Relaxed structures: CrIr on amorphous ZrO2

The learned potential PET-MAD made the oxide and the electrode by melting and quenching. DFT then relaxed the atoms toward forces of 0.1 eV/Å.

A periodic stack of oxide and electrode (Cr47Ir46O84Zr42), relaxed in r2SCAN:
219
Lattice="10.5 0 0 0 10.5 0 0 0 25.9867" pbc="T T T"
Zr 2.073 2.167 0.024
Zr 9.801 0.15 0.212
Zr 7.382 2.489 0.505
O 3.445 3.68 0.471
O 0.732 9.265 0.627
Zr 9.866 5.122 0.659
O 3.708 6.234 0.754
O 3.165 0.677 0.918
O 0.977 6.317 0.974
O 5.694 9.162 1.019
O 0.908 3.7 1.09
O 6.31 6.565 1.247
O 0.681 1.209 1.512
O 5.907 1.25 1.486
O 5.971 3.873 1.524
O 3.031 8.583 1.458
O 8.489 0.962 1.694
Zr 2.42 4.974 1.744
O 8.252 8.689 1.668
O 8.684 3.705 1.776
Zr 4.652 7.568 2.206
O 9.049 6.118 2.272
Zr 1.919 10.12 2.35
Zr 6.953 10.083 2.476
Zr 7.197 5.326 2.741
Zr 10.033 2.311 2.934
Zr 5.287 2.583 3.12
O 3.407 3.858 3.224
O 2.875 6.488 3.3
O 0.566 8.707 3.263
O 5.31 6.029 3.441
Zr 9.235 7.802 3.387
O 3.73 1.246 3.46
O 5.628 8.813 3.611
O 0.7 3.747 3.872
O 2.949 9.257 3.937
O 1.098 1.05 4.015
O 6.181 0.889 4.072
O 6.741 3.76 4.051
O 8.124 9.394 4.222
O 8.884 1.758 4.349
O 7.622 6.744 4.251
Zr 2.471 2.474 4.579
O 10.473 6.574 4.646
Zr 1.723 7.651 4.692
Zr 4.016 5.334 4.804
Zr 4.445 10.227 4.896
O 4.513 3.371 5.29
Zr 7.861 0.466 5.58
Zr 6.437 7.76 5.588
Zr 0.185 4.748 5.734
O 2.15 5.64 5.695
O 4.308 8.013 5.767
O 3.099 0.909 5.91
O 8.602 4.652 5.991
O 1.11 8.991 6.048
O 5.604 5.76 6.086
O 1.121 2.79 6.228
Zr 6.642 3.861 6.193
O 6.098 9.826 6.178
Zr 1.073 0.457 6.387
O 6.972 1.984 6.566
O 9.557 0.37 6.655
Cr 8.687 5.59 7.588
Cr 2.263 5.74 7.698
Cr 4.11 7.886 7.658
Cr 4.675 5.867 7.79
Ir 8.19 7.898 7.914
Ir 1.827 8.526 7.951
Cr 1.372 2.998 8.094
Cr 6.144 9.547 8.145
Cr 9.079 0.063 8.433
Ir 0.044 6.733 8.444
Ir 3.923 1.931 8.515
Ir 6.972 1.597 8.653
Cr 3.574 10.05 8.835
Ir 1.222 0.572 8.992
Ir 5.655 3.901 9.013
Cr 6.411 6.64 9.018
Cr 2.995 4.201 9.076
Cr 0.243 4.421 9.137
Ir 8.251 4.09 9.224
Cr 10.024 9.01 9.518
Cr 2.688 6.648 9.744
Ir 9.417 1.886 9.942
Ir 4.726 8.31 10.133
Ir 5.495 0.368 10.243
Ir 7.486 9.033 10.151
Cr 4.862 5.734 10.413
Cr 8.85 6.547 10.367
Ir 2.033 8.918 10.518
Cr 3.062 0.867 10.726
Ir 1.392 2.828 10.716
Cr 4.179 2.912 10.756
Ir 6.815 2.532 11.154
Cr 7.194 5.065 11.157
Ir 0.721 6.485 11.238
Ir 0.258 0.183 11.452
Cr 6.658 7.183 11.537
Cr 8.289 0.362 11.585
Ir 9.637 4.277 11.6
Ir 2.828 4.848 11.653
Ir 9.562 8.447 11.941
Ir 6.202 9.545 12.437
Ir 5.329 4.293 12.548
Ir 4.179 7.002 12.495
Ir 3.618 9.692 12.501
Ir 4.743 1.632 12.752
Cr 1.597 8.249 12.906
Ir 1.991 1.439 12.993
Cr 1.146 3.754 13.075
Ir 8.216 6.184 13.177
Ir 9.792 1.897 13.336
Cr 7.793 3.638 13.311
Ir 7.289 1.058 13.714
Cr 8.221 9.05 13.823
Cr 3.294 3.547 13.915
Cr 0.224 9.923 13.881
Ir 2.045 5.97 14.02
Cr 10.349 7.16 13.958
Cr 6.251 7.588 13.988
Ir 9.935 4.511 14.45
Cr 2.376 10.064 14.568
Ir 5.03 10.406 14.791
Ir 5.66 2.848 14.916
Ir 4.686 5.484 14.908
Ir 3.903 8.012 14.925
Cr 7.06 4.95 15.143
Cr 3.256 1.717 15.228
Cr 0.817 1.731 15.344
Cr 9.106 0.536 15.449
Cr 8.315 2.845 15.512
Ir 8.084 7.219 15.684
Cr 1.547 8.203 15.664
Cr 7.163 9.665 15.677
Cr 1.857 4.001 15.787
Cr 9.906 8.759 15.908
Ir 0.29 6.176 16.266
Cr 5.76 7.538 16.425
Cr 2.831 6.213 16.519
Cr 3.959 3.635 16.614
Cr 0.741 10.45 16.67
Ir 3.209 9.926 16.839
Ir 10.352 3.48 16.96
Ir 4.943 1.453 17.15
Ir 8.46 5.156 17.236
Ir 6.523 3.503 17.32
Ir 7.585 1.103 17.366
Ir 2.258 1.854 17.511
Cr 8.471 9.346 17.504
Ir 5.02 5.621 17.58
Cr 3.41 7.734 17.739
Ir 5.755 9.458 17.753
Cr 9.898 1.466 17.9
Cr 9.497 7.281 18.108
Cr 7.404 7.246 18.226
O 2.156 0.757 19.351
O 2.954 7.655 19.519
O 10.06 1.69 19.734
O 1.599 4.484 19.716
O 4.89 5.087 19.674
O 10.11 7.232 19.806
Zr 5.337 1.755 20.043
O 7.05 7.171 20.043
O 4.911 10.229 20.025
O 8.583 4.349 20.245
Zr 6.871 9.295 20.23
Zr 2.922 9.596 20.168
Zr 1.514 2.461 20.309
Zr 10.36 5.275 20.332
O 7.268 0.81 20.538
Zr 6.706 5.223 20.53
Zr 3.187 5.803 20.585
O 3.582 2.519 20.686
Zr 8.576 2.338 21.021
O 6.559 3.151 21.021
O 1.189 9.471 21.305
O 1.383 6.472 21.53
O 8.675 9.087 21.466
O 0.117 3.439 21.709
Zr 10.38 8.079 21.826
O 4.314 6.762 21.896
O 6.155 8.992 22.095
O 1.723 1.437 22.24
O 2.769 4.449 22.158
O 3.514 9.499 22.189
O 9.717 6.049 22.356
O 5.177 1.727 22.491
O 6.699 5.263 22.532
O 9.03 0.98 22.714
Zr 3.381 2.616 22.859
O 8.399 3.374 22.965
Zr 7.747 9.739 23.208
Zr 6.376 3.124 23.311
Zr 1.239 5.231 23.276
Zr 4.706 8.125 23.265
Zr 1.926 10.126 23.304
Zr 10.172 2.45 23.697
O 7.977 7.75 23.717
O 0.619 8.622 23.714
Zr 8.278 5.665 23.776
O 4.652 3.944 24.038
O 1.647 3.269 24.2
O 2.223 6.399 24.411
O 3.372 1.223 24.471
O 5.958 9.453 24.49
O 10.057 4.651 24.558
O 3.297 9.044 24.713
O 0.715 0.849 24.772
O 5.603 6.793 24.755
O 6.279 1.652 24.946
O 7.061 4.213 25.132
O 8.363 9.748 25.195
O 9.123 2.106 25.442
Zr 4.84 0.259 25.66
Zr 5.116 5.01 25.737
O 8.536 6.396 25.715
Zr 7.171 7.979 25.791
Zr 1.99 7.838 25.856

A periodic stack of oxide and electrode (Cr47Ir46O84Zr42), relaxed in r2SCAN:
219
Lattice="10.5 0 0 0 10.5 0 0 0 26.3209" pbc="T T T"
O 0.026 5.313 0.021
O 10.489 8.397 0.048
Zr 4.086 10.46 0.266
Zr 8.061 1.753 0.381
Zr 3.829 3.377 0.585
O 7.382 10.147 0.797
O 7.556 3.753 1.004
O 1.955 2.717 1.141
O 6.006 6.65 1.097
Zr 9.925 6.768 1.191
O 5.005 8.953 1.199
O 9.913 2.673 1.373
O 2.368 0.018 1.488
O 4.85 1.59 1.462
O 2.59 7.641 1.649
O 4.224 4.817 1.915
O 0.009 10.474 2.058
O 8.33 7.915 2.229
Zr 4.352 7.178 2.336
O 7.879 1.536 2.487
Zr 8.522 9.858 2.498
O 9.148 5.514 2.645
Zr 1.021 1.848 2.711
Zr 8.495 3.598 2.911
O 0.285 7.605 2.944
Zr 1.773 8.984 2.953
Zr 5.824 1.232 3.378
O 2.723 2.897 3.618
O 3.764 8.755 3.602
O 6.782 9.901 3.613
O 6.127 3.275 3.73
Zr 4.098 4.462 3.926
O 10.295 2.956 3.961
O 2.845 6.002 3.95
Zr 9.112 7.06 4.145
O 5.39 6.18 4.216
O 1.497 0.548 4.294
O 9.294 9.293 4.465
O 4.285 0.779 4.602
O 8.305 4.367 4.802
O 6.93 1.294 5.249
O 1.655 8.625 5.178
O 10.391 6.038 5.372
O 7.628 7.566 5.415
Zr 2.742 2.029 5.497
Zr 3.792 9.367 5.519
Zr 7.509 9.811 5.57
Zr 6.824 3.244 5.838
O 4.425 3.441 5.788
Zr 10.22 3.927 5.835
Zr 1.975 6.487 5.758
O 1.862 4.28 5.878
Zr 5.824 6.867 6.082
O 5.679 9.055 6.107
O 3.803 7.351 6.197
Zr 0.498 10.216 6.183
O 0.802 1.88 6.488
O 9.047 0.171 6.607
O 2.83 0.225 6.705
O 8.693 3.039 6.807
O 6.379 5.051 6.791
Cr 4.219 3.174 7.648
Ir 0 6.834 7.806
Ir 2.046 4.724 7.988
Cr 3.795 1.203 8.091
Cr 8.598 0.396 8.397
Cr 1.15 2.167 8.366
Ir 6.119 2.096 8.512
Cr 8.605 2.562 8.584
Cr 6.413 4.762 8.675
Ir 8.472 8.319 8.723
Ir 0.502 9.54 8.845
Ir 2.32 7.324 8.852
Ir 6.211 9.917 8.931
Ir 8.512 5.628 9.14
Cr 0.018 4.221 9.267
Ir 4.246 5.441 9.341
Ir 6.083 7.331 9.33
Cr 3.8 8.97 9.626
Cr 10.189 1.434 9.906
Ir 3.068 3.018 9.895
Ir 2.272 0.523 10.031
Cr 0.148 7.349 10.089
Cr 4.761 1.028 10.415
Ir 1.827 5.393 10.5
Cr 9.131 9.885 10.615
Ir 7.369 1.189 10.652
Ir 5.638 3.508 10.711
Cr 8.589 3.446 10.768
Cr 8.16 7.473 10.884
Cr 5.97 9.271 11.199
Cr 7.138 5.464 11.297
Ir 4.445 7.252 11.35
Ir 0.702 3.143 11.5
Ir 9.783 5.517 11.543
Cr 0.713 10.086 11.598
Ir 1.952 7.836 11.662
Ir 3.689 9.758 12.038
Cr 3.274 4.259 12.226
Ir 2.977 1.824 12.262
Ir 9.894 8.173 12.445
Cr 5.67 0.993 12.51
Ir 9.384 1.271 12.462
Ir 6.604 7.49 12.76
Ir 7.237 3.169 12.894
Ir 7.636 9.897 12.924
Ir 5.368 5.137 12.977
Ir 1.398 5.578 13.181
Cr 9.729 3.613 13.321
Cr 1.014 1.192 13.516
Cr 3.532 7.158 13.658
Ir 8.174 5.523 13.796
Ir 1.756 9.195 13.916
Ir 4.829 2.662 14.077
Cr 1.902 3.22 14.223
Cr 3.374 0.576 14.532
Cr 7.909 1.426 14.516
Ir 5.799 0.041 14.818
Ir 9.943 7.397 14.802
Ir 9.762 10.224 14.778
Ir 3.415 5.006 14.871
Cr 0.007 4.916 15.128
Ir 5.583 6.944 15.101
Cr 1.833 6.917 15.237
Cr 7.468 8.487 15.15
Cr 6.045 4.481 15.32
Ir 10.322 2.362 15.536
Cr 8.119 3.605 15.461
Ir 3.733 8.646 15.705
Cr 1.675 0.702 15.896
Cr 8.249 6.049 16.176
Cr 6.129 2.149 16.309
Ir 3.396 2.639 16.324
Cr 1.515 4.401 16.517
Ir 1.042 8.903 16.614
Ir 7.731 0.172 16.669
Cr 4.134 0.345 16.735
Cr 6.013 8.934 16.845
Cr 9.009 8.431 16.939
Cr 10.052 0.525 17.249
Ir 0.134 6.369 17.195
Ir 4.644 5.154 17.259
Cr 9.515 4.052 17.416
Cr 6.652 6.694 17.377
Ir 2.792 6.841 17.44
Cr 7.121 4.254 17.694
Cr 0.919 2.436 17.814
Cr 8.305 2.391 18.05
Cr 5.201 3.092 18.171
Cr 3.023 9.304 18.184
Ir 5.753 0.499 18.418
Cr 8.631 6.989 18.545
Ir 2.864 1.148 18.603
Cr 0.761 10.312 18.683
O 2.47 6.308 19.44
O 1.555 3.161 19.616
Zr 0.853 5.117 19.741
O 3.704 8.831 19.849
O 8.434 1.889 19.949
Zr 8.024 10.186 19.943
O 8.072 8.19 19.96
O 5.256 2.958 20.055
O 9.831 6.386 20.058
O 10.285 10.323 20.316
O 6.059 10.436 20.416
Zr 10.485 2.114 20.504
Zr 7.133 3.322 20.831
Zr 3.464 7.129 20.988
Zr 4.1 0.103 21.079
O 10.105 3.924 21.246
O 4.883 5.707 21.169
Zr 3.805 3.817 21.327
O 3.032 1.917 21.508
Zr 8.631 6.928 21.539
O 7.677 5.087 21.664
O 2.226 5.208 21.651
O 2.007 8.161 21.985
Zr 0.682 9.688 22.101
O 8.065 10.369 22.243
O 4.56 8.807 22.266
O 5.662 3.659 22.402
O 6.853 7.548 22.405
O 9.802 8.291 22.387
O 0.292 1.334 22.483
O 8.132 2.488 22.54
O 5.31 0.832 22.781
O 2.557 10.389 22.913
Zr 5.963 5.841 23.055
Zr 6.364 9.498 23.143
Zr 9.187 4.094 23.277
O 3.441 3.579 23.364
O 9.436 6.111 23.402
O 3.86 6.531 23.411
Zr 2.263 1.884 23.553
O 0.773 3.82 23.823
Zr 8.987 0.877 23.853
Zr 2.163 5.361 23.869
Zr 3.124 8.496 23.854
Zr 5.576 2.448 24.055
O 0.055 9.811 24.106
O 7.314 4.612 24.215
O 1.469 7.212 24.332
Zr 9.698 7.85 24.49
O 7.904 9.021 24.543
O 7.077 1.363 24.88
O 6.008 6.768 24.873
O 5.195 9.368 24.931
O 9.253 2.835 24.974
O 3.945 1.645 25.145
O 1.24 1.53 25.226
O 2.586 9.546 25.492
O 5.323 3.886 25.626
O 2.523 4.412 25.672
O 9.416 0.544 25.902
Zr 0.575 3.435 26.049
Zr 6.841 5.269 26.13
O 8.366 6.864 26.061
Zr 6.62 8.354 26.268
Zr 0.784 10.273 26.271

A periodic stack of oxide and electrode (Cr47Ir46O84Zr42), relaxed in r2SCAN:
219
Lattice="10.5 0 0 0 10.5 0 0 0 26.1982" pbc="T T T"
Zr 7.976 2.812 0.042
O 0.803 1.207 0.178
Zr 2.3 2.596 0.526
O 4.63 6.84 0.573
O 8.656 0.952 0.706
O 6.12 2.038 0.664
O 6.674 4.696 0.78
O 2.345 7.642 1.147
O 6.847 9.326 1.098
O 8.167 6.972 1.272
O 2.705 4.482 1.607
Zr 5.082 3.873 1.707
O 9.607 9.324 1.694
O 3.724 1.614 1.759
Zr 5.596 0.385 1.853
Zr 10.181 0.946 2.045
O 8.674 3.066 2.006
Zr 9.039 5.22 1.964
O 4.203 9.317 2.036
O 0.474 6.001 2.082
O 1.241 2.342 2.442
Zr 0.722 8.074 2.569
Zr 4.086 7.36 2.77
Zr 7.835 8.561 2.838
O 1.26 10.2 2.761
O 6.157 7.457 2.972
O 4.773 5.305 3.132
O 6.049 2.792 3.184
O 7.069 10.482 3.256
Zr 1.485 4.358 3.364
Zr 2.684 0.978 3.502
O 10.041 4.224 3.63
O 7.648 5.063 3.627
O 2.256 7.806 3.794
O 9.593 7.822 3.887
O 9.515 1.299 3.966
O 3.101 2.95 4.054
Zr 8.262 3.041 4.057
O 4.615 0.555 4.188
Zr 6.26 6.211 4.692
Zr 4.902 2.939 4.937
O 2.068 5.296 4.936
O 4.485 7.267 4.879
O 7.311 8.589 4.996
Zr 6.342 10.417 5.194
O 6.87 1.843 5.428
O 1.839 0.913 5.501
O 9.454 3.078 5.828
Zr 2.663 6.952 5.832
O 5.572 4.595 5.852
Zr 10.393 1.233 5.968
Zr 9.075 7.881 6.066
O 7.692 6.311 6.202
O 9.524 9.928 6.247
O 0.535 7.303 6.437
O 4.27 2.128 6.645
O 2.677 8.937 6.772
O 5.25 10.395 6.953
Zr 3.109 0.466 7.232
Cr 9.786 3.684 7.488
Cr 5.927 1.715 7.686
Cr 5.588 4.472 7.809
Cr 7.31 5.843 7.95
Cr 1.211 8.119 8.043
Cr 9.62 10.014 8.137
Ir 3.557 6.096 8.225
Ir 10.125 6.082 8.217
Ir 7.751 3.189 8.52
Ir 1.599 4.275 8.693
Ir 3.58 8.646 8.733
Cr 5.768 9.887 8.742
Cr 10.269 2.143 8.873
Ir 7.69 8.546 8.851
Ir 7.967 0.721 9.079
Cr 5.733 6.762 9.153
Ir 1.174 10.414 9.243
Cr 5.328 2.117 9.577
Cr 1.634 6.618 9.587
Ir 2.392 2.11 9.91
Ir 4.027 4.153 9.934
Ir 10.164 8.31 10.047
Cr 3.91 0.285 10.179
Ir 9.955 4.422 10.201
Ir 8.285 6.426 10.199
Ir 6.55 4.456 10.346
Cr 2.321 8.648 10.835
Ir 5.126 8.584 10.809
Cr 8.315 2.429 10.876
Ir 6.387 0.369 11.133
Cr 1.868 4.203 11.239
Ir 3.674 6.404 11.296
Cr 9.45 0.068 11.365
Ir 0.201 2.275 11.475
Cr 7.91 8.664 11.508
Cr 6.335 6.685 11.743
Cr 1.75 0.286 11.795
Ir 1.094 6.555 12.01
Ir 3.645 2.586 12.25
Cr 0.236 8.969 12.339
Ir 6.431 2.728 12.425
Cr 7.842 4.846 12.447
Cr 5.209 4.836 12.516
Cr 9.151 6.96 12.525
Ir 4.095 10.407 12.525
Ir 10.249 4.467 12.843
Cr 6.187 9.164 13.074
Ir 2.633 8.244 13.209
Ir 7.924 0.708 13.274
Ir 2.803 4.992 13.412
Cr 1.536 2.829 13.612
Ir 0.017 0.83 13.668
Ir 4.89 6.894 13.831
Cr 7.398 7.361 13.903
Cr 9.058 9.096 14.065
Ir 5.452 1.158 14.347
Cr 2.823 1.074 14.36
Cr 8.95 5.474 14.533
Ir 4.968 3.643 14.605
Ir 0.301 7.388 14.566
Cr 1.483 9.682 14.687
Ir 7.633 2.942 14.858
Ir 4.204 9.349 14.99
Cr 10.069 3.059 15.081
Cr 6.611 5.349 15.101
Cr 0.967 4.975 15.162
Ir 6.964 9.684 15.36
Cr 8.966 0.748 15.803
Ir 2.775 7.078 15.754
Ir 2.758 3.381 15.85
Cr 5.913 7.494 16.027
Cr 1.036 1.348 16.089
Ir 8.526 7.556 16.143
Cr 3.806 1.009 16.471
Ir 10.422 9.265 16.465
Cr 6.414 1.367 16.65
Ir 8.687 4.986 16.746
Ir 4.581 5.195 16.808
Cr 2.511 9.58 16.867
Ir 0.388 6.427 17.045
Cr 6.635 3.636 17.152
Cr 8.729 2.397 17.264
Ir 0.443 3.781 17.294
Ir 5.324 9.592 17.397
Cr 6.619 6.435 17.61
Cr 7.881 10.294 17.607
Cr 2.485 5.202 17.828
Cr 3.975 7.506 17.914
Cr 2.026 2.04 17.978
Ir 4.363 2.8 18.054
Cr 1.97 7.821 18.28
Ir 0.85 0.079 18.454
O 7.684 3.229 18.904
Ir 3.499 0.181 18.973
O 5.499 6.927 19.241
Zr 6.404 1.643 19.473
O 7.577 10.404 19.495
O 2.733 5.178 19.731
Zr 4.757 5.029 19.842
O 1.358 7.544 20.076
Zr 5.973 8.806 20.131
O 4.868 2.987 20.167
O 7.91 8.127 20.339
O 5.114 0.241 20.496
O 0.216 3.598 20.455
O 0.491 10.335 20.493
Zr 8.636 3.771 20.659
Zr 0.935 5.532 20.68
O 9.404 5.747 20.672
Zr 9.043 9.87 20.937
O 9.141 1.706 21.022
Zr 2.221 9.149 21.008
O 6.935 5.156 21.13
O 4.118 8.377 21.224
Zr 0.774 1.796 21.421
O 6.843 2.469 21.645
O 2.571 2.919 21.609
Zr 4.049 1.502 21.744
O 4.456 5.335 21.949
Zr 8.16 6.824 21.915
O 9.707 8.293 22.122
O 7.503 10.265 22.194
O 2.303 0.4 22.329
O 6.273 7.812 22.32
O 1.167 5.23 22.665
O 8.628 3.854 22.771
O 2.112 7.884 22.751
O 10.125 0.544 22.883
Zr 6.208 4.196 22.851
Zr 4.102 7.106 22.884
Zr 8.256 1.638 23.093
O 4.507 3.052 23.235
O 5.013 0.519 23.332
O 0.812 2.727 23.34
Zr 2.586 3.863 23.479
O 9.319 6.278 23.585
Zr 6.31 9.44 23.677
Zr 0.327 7.733 23.824
O 6.39 5.667 24.22
Zr 10.069 4.416 24.276
Zr 1.068 0.586 24.432
O 6.76 2.817 24.401
O 3.276 5.752 24.363
O 4.721 8.233 24.461
O 7.508 0.305 24.667
O 2.817 1.796 24.809
O 9.301 2.441 24.763
O 7.421 8.168 24.946
O 10.165 9.334 24.879
Zr 4.991 1.836 25.015
O 2.214 9.51 25.037
O 0.736 6.505 25.326
O 1.464 4.057 25.414
O 4.86 0.018 26.001
O 4.154 3.51 26.03
Zr 6.559 6.577 26.024
Zr 8.492 9.585 26.041
O 9.144 4.615 26.115
Zr 3.696 8.896 26.136
Zr 2.385 5.832 26.184

A periodic stack of oxide and electrode (Cr47Ir46O84Zr42), relaxed in r2SCAN:
219
Lattice="10.5 0 0 0 10.5 0 0 0 26.179" pbc="T T T"
Zr 4.392 0.19 0.045
O 4.399 2.267 0.178
Zr 8.561 9.028 0.51
Zr 9.698 3.923 0.577
Zr 6.68 5.472 0.569
Zr 3.549 7.141 0.615
O 2.437 0.334 0.728
O 8.416 2.183 0.8
O 0.95 2.626 0.826
O 4.677 8.841 0.985
O 1.848 8.111 1.198
Zr 6.344 2.108 1.261
O 0.533 5.132 1.303
O 7.137 7.622 1.336
O 10.32 10.387 1.323
O 4.938 5.952 1.462
O 9.729 7.764 1.587
O 2.964 3.853 1.859
O 8.267 5.11 1.895
O 7.724 10.208 1.87
O 5.171 0.639 1.975
O 6.03 3.937 2.071
Zr 1.718 9.884 2.39
Zr 0.949 6.651 2.477
Zr 9.236 1.116 2.75
O 9.711 3.126 2.817
O 3.064 6.653 2.794
Zr 5.924 9.378 2.775
Zr 8.303 7.035 2.938
Zr 1.359 3.117 3.036
Zr 4.19 4.776 3.154
O 7.33 1.912 3.255
O 0.92 1.017 3.357
Zr 7.576 3.919 3.619
O 3.415 9.839 3.703
O 1.488 4.99 3.825
O 10.027 6.715 3.948
O 5.241 7.685 3.866
O 1.322 8.392 3.898
O 3.364 2.714 3.997
O 7.569 8.593 3.956
O 5.667 4.095 4.443
O 7.655 5.821 4.426
O 5.852 0.03 4.53
Zr 3.3 7.813 4.609
O 9.185 0.821 4.795
Zr 3.991 1.069 4.887
O 0.849 2.981 5.19
O 3.689 5.413 5.168
O 7.97 3.394 5.579
Zr 6.416 7.884 5.609
Zr 7.333 1.102 5.712
Zr 0.085 7.663 5.651
Zr 1.712 4.703 5.881
Zr 0.422 1.207 6.12
O 5.441 2.091 6.109
O 1.965 6.984 6.061
O 4.486 8.393 6.188
O 2.587 1.128 6.294
O 10.301 5.543 6.335
O 8.539 7.513 6.289
O 0.5 9.565 6.273
Zr 5.047 4.252 6.361
Zr 8.185 5.28 6.502
O 6.194 5.941 6.486
O 7.089 9.648 6.561
O 3.106 3.779 7.159
Cr 8.411 8.826 7.654
Cr 0.274 9.382 8.133
Ir 8.976 0.893 8.175
Cr 2.812 2.124 8.178
Cr 10.382 5.202 8.216
Ir 2.418 6.685 8.185
Ir 4.452 8.318 8.303
Ir 5.742 2.163 8.361
Ir 8.164 3.42 8.405
Ir 0.218 2.881 8.695
Ir 6.6 10.108 8.933
Cr 2.423 4.287 8.991
Ir 3.986 0.234 9.168
Ir 1.335 0.516 9.329
Ir 6.935 7.449 9.303
Ir 0.157 7.34 9.434
Cr 8.656 5.701 9.476
Ir 5.934 4.573 9.609
Cr 2.405 8.723 9.676
Cr 9.03 9.371 9.66
Cr 4.617 6.513 9.818
Cr 4.237 2.72 10.135
Cr 7.206 1.585 10.32
Ir 9.719 1.234 10.741
Ir 0.209 4.841 10.721
Ir 2.347 6.33 10.715
Cr 5.166 8.827 10.687
Ir 1.745 2.741 10.873
Ir 8.322 3.662 10.984
Cr 0.431 9.301 11.193
Cr 2.862 0.31 11.314
Cr 5.228 0.803 11.289
Ir 8.698 7.582 11.294
Cr 3.748 4.565 11.602
Ir 7.391 9.897 11.598
Cr 6.895 5.745 11.653
Ir 5.92 3.279 11.925
Cr 0.53 7.144 12.141
Ir 2.808 8.534 12.117
Ir 4.929 7.042 12.461
Cr 3.283 2.098 12.617
Cr 10.099 2.954 12.551
Cr 7.723 1.572 12.673
Ir 9.178 5.435 12.804
Ir 0.801 0.714 12.852
Cr 1.44 4.117 13.044
Ir 5.154 9.524 13.199
Cr 7.352 7.452 13.277
Ir 9.489 9.157 13.346
Ir 2.578 6.232 13.464
Cr 5.745 5.109 13.681
Ir 5.439 1.645 13.924
Cr 3.055 0.191 13.981
Cr 7.65 3.613 14.054
Cr 1.305 8.697 14.081
Ir 3.653 3.793 14.337
Ir 9.326 1.651 14.507
Cr 10.167 6.842 14.528
Ir 7.34 10.212 14.488
Cr 1.567 2.301 14.695
Cr 3.584 8.163 14.736
Ir 10.17 4.14 14.976
Ir 7.74 5.885 15.09
Cr 5.919 7.731 15.08
Cr 0.5 10.411 15.293
Cr 1.599 5.73 15.652
Cr 8.738 8.403 15.675
Cr 5.093 10.104 15.662
Ir 4.14 5.897 15.798
Ir 5.937 3.901 15.854
Ir 3.783 1.762 16.031
Cr 2.636 9.958 16.167
Cr 6.521 1.505 16.256
Ir 0.81 8.148 16.483
Ir 8.374 3.037 16.616
Ir 8.804 0.401 16.792
Ir 0.434 2.055 16.86
Cr 2.672 3.908 16.869
Ir 9.673 6.094 16.915
Ir 4.409 8.09 17.103
Cr 6.698 9.494 17.087
Ir 7.049 7.096 17.273
Cr 0.698 4.287 17.613
Cr 2.382 6.647 17.608
Cr 9.062 8.464 17.845
Cr 0.583 10.282 17.883
Cr 4.374 0.14 18.046
Ir 4.917 2.818 18.125
Ir 6.958 4.681 18.102
Cr 4.646 5.256 18.059
Cr 2.518 1.415 18.186
Cr 2.525 9.186 18.377
Ir 6.754 0.931 18.578
O 10.169 9.242 19.291
O 0.733 4.348 19.468
O 1.982 7.565 19.53
O 4.087 9.438 19.722
Zr 2.708 4.037 19.87
O 7.818 5.255 19.889
O 2.396 2.078 19.985
O 4.13 5.566 19.992
O 5.779 7.512 20.294
O 7.68 0.242 20.446
Zr 9.731 0.709 20.39
O 8.626 2.555 20.497
Zr 9.513 4.488 20.478
Zr 3.701 7.474 20.725
Zr 6.084 9.479 20.705
Zr 3.322 0.534 20.771
Zr 6.141 5.579 20.908
Zr 0.467 8.076 21.008
O 9.984 6.401 21.219
O 5.22 0.778 21.532
Zr 6.919 2.029 21.577
O 5.68 3.741 21.635
O 2.023 9.716 21.568
O 0.405 1.68 21.723
O 9.809 9.605 21.72
O 2.243 4.171 21.972
O 4.447 8.794 22.158
O 2.143 7.269 22.26
O 9.637 4.074 22.425
O 7.005 8.688 22.401
O 4.742 6.217 22.57
O 7.363 5.74 22.732
O 7.926 0.756 22.993
Zr 0.835 3.08 23.061
O 7.216 3.008 23.365
Zr 8.668 9.349 23.415
Zr 2.71 9.067 23.458
Zr 9.369 5.805 23.58
O 9.875 7.721 23.611
Zr 2.772 5.666 23.677
Zr 5.897 4.499 23.771
Zr 5.665 7.981 23.843
O 0.845 5.072 24.035
O 3.966 4.064 24.172
O 4.469 9.741 24.438
O 1.379 10.016 24.486
O 1.946 2.197 24.585
O 3.447 7.493 24.584
Zr 7.941 1.792 24.789
O 9.905 2.563 24.857
O 7.389 8.561 24.935
O 5.852 6.256 25.027
O 9.218 10.45 25.16
O 8.766 5.281 25.441
O 6.421 0.84 25.731
Zr 0.625 0.894 25.726
O 6.599 3.701 25.689
O 2.773 5.476 25.835
Zr 2.851 3.428 26.037
